Computed properties of Ba4H4ICl3 (I4mm)

This crystal was derived from BaHAt (P4/nmm; itself a constructed crystal) by replacing 25% of the At by Cl in an ordered pattern, then replacing Cl by I, then replacing At by Cl.

How was it computed?
We optimised the atoms and lattice with plane-wave r2SCAN in our DFT code, keeping the symmetry. We then ran the hybrid HSE06 (VASP) on the result. For comparison we relaxed it with PBEsol (our DFT code).

Computing times, on virtual CPUs of a shared AMD EPYC server
Method | k-points | One run
r2SCAN (our DFT code) | 4×4×4 | 61 s on 1 CPU
PBEsol (our DFT code) | 4×4×4 | 46 s on 1 CPU
SCAN+rVV10 (VASP) | 4×4×4 | not given
HSE06 (VASP) | 2×2×2 | not given
One run is the wall time to compute the 12-atom cell from scratch, at fixed geometry with those k-points, plus any analysis of its bands, orbitals and charges, which differs between methods.

Spin-orbit coupling is left out of the properties listed below, though the crystal holds I. The formation energy's elemental references include the I2 molecule.

What does the calculation predict?
Property | r2SCAN | HSE06 | PBEsol
Band gap (eV) | 3.65 | 4.32 | 2.89
Formation energy (eV/atom) | −1.747 | n/a | −1.569
Volume per atom (Å³) | 25.05 | n/a | 23.69
Mean static permittivity | 10.2 | n/a | 10.6
Bulk modulus (GPa) | n/a | n/a | 34
Harmonic-mean electron mass (m_e) | 0.550 | n/a | 0.533

In r2SCAN the gap is direct; the valence edge is mainly H s, Cl p and I p; the conduction edge is mainly Ba d.

What is known of its stability?
At 0 K, r2SCAN finds no imaginary vibration at the zone centre.

Where are the atoms?
data_Ba4H4ICl3
_symmetry_space_group_name_H-M 'I4mm'
_symmetry_Int_Tables_number 107
_cell_length_a 6.372
_cell_length_b 6.372
_cell_length_c 14.804
_cell_angle_alpha 90
_cell_angle_beta 90
_cell_angle_gamma 90
loop_
_atom_site_label
_atom_site_fract_x
_atom_site_fract_y
_atom_site_fract_z
H1 0.245 0.245 0.2506
Ba1 0 0 0.8401
Ba2 0 0 0.3589
Ba3 0 0.5 0.1543
I1 0 0 0.069
Cl1 0 0 0.5852
Cl2 0 0.5 0.4178